Relaxed crystal structures

Na2PdCl6 (P-31m), relaxed in r2SCAN+rVV10:
{"group": "P-31m", "cell": {"a": 6.395, "c": 5.847}, "sites": [["Na", "2d", "1/3", "2/3", 0.5], ["Pd", "1a", 0, 0, 0], ["Cl", "6k", 0.3024, 0, 0.2225]]}

Li2PdF6 (P-31m), relaxed in r2SCAN+rVV10:
{"group": "P-31m", "cell": {"a": 4.86, "c": 4.398}, "sites": [["Li", "2d", "1/3", "2/3", 0.5], ["Pd", "1a", 0, 0, 0], ["F", "6k", 0.3242, 0, 0.2489]]}

Cs2PdCl6 (P-3m1), relaxed in r2SCAN+rVV10:
{"group": "P-3m1", "cell": {"a": 7.047, "c": 5.946}, "sites": [["Cs", "2d", "1/3", "2/3", 0.7335], ["Pd", "1a", 0, 0, 0], ["Cl", "6i", 0.1579, -0.1579, 0.2215]]}

Na2PtCl6 (R-3), relaxed in r2SCAN+rVV10:
{"group": "R-3", "cell": {"a": 6.674, "c": 16.222}, "sites": [["Na", "6c", 0, 0, 0.227], ["Pt", "3a", 0, 0, 0], ["Cl", "18f", 0.2449, 0.3133, 0.0827]]}

Na2PdCl6 (R-3), relaxed in r2SCAN+rVV10:
{"group": "R-3", "cell": {"a": 6.672, "c": 15.979}, "sites": [["Na", "6c", 0, 0, 0.2334], ["Pd", "3a", 0, 0, 0], ["Cl", "18f", 0.2436, 0.3144, 0.0835]]}
